Relaxed structures from a DFT study of perovskite KNbO3; (001) film at +3% biaxial strain

They can include metastable forms, forms that only their symmetry keeps from distorting, and reference structures, such as a clean host or a free molecule. Many lattices were held, and may come from another functional. Learned potentials proposed many of the starting structures, and made any amorphous part.

A crystal, started in the perovskite structure (KNbO3), loosely relaxed in PBEsol while clamped as a (001) film:
{"group": "Pmc2_1", "cell": {"a": 3.911, "b": 4.125, "c": 8.25}, "sites": [["K", "2a", 0, 0.0067, 0.5058], ["Nb", "2b", 0.5, 0.4728, 0.7634], ["O", "2a", 0, 0.4758, 0.2378], ["O", "2b", 0.5, 0.0217, 0.7463], ["O", "2b", 0.5, 0.4994, 0.4885]]}

A crystal, started in the perovskite structure (KNbO3), relaxed in PBEsol while clamped as a (001) film:
{"group": "Amm2", "cell": {"a": 3.913, "b": 5.833, "c": 5.833}, "sites": [["K", "2a", 0, 0, 0.9843], ["Nb", "2b", 0.5, 0, 0.4687], ["O", "2a", 0, 0, 0.5189], ["O", "4e", 0.5, 0.2419, 0.2603]]}

A crystal, started in the perovskite structure (KNbO3), relaxed in r2SCAN+rVV10 while clamped as a (001) film:
{"group": "Amm2", "cell": {"a": 3.914, "b": 5.837, "c": 5.837}, "sites": [["K", "2a", 0, 0, 0.985], ["Nb", "2b", 0.5, 0, 0.4681], ["O", "2a", 0, 0, 0.5188], ["O", "4e", 0.5, 0.2418, 0.2603]]}

A crystal, started in the perovskite structure (KNbO3), relaxed in LDA while clamped as a (001) film:
{"group": "Amm2", "cell": {"a": 3.885, "b": 5.774, "c": 5.774}, "sites": [["K", "2a", 0, 0, 0.9846], ["Nb", "2b", 0.5, 0, 0.4715], ["O", "2a", 0, 0, 0.5193], ["O", "4e", 0.5, 0.2439, 0.2586]]}
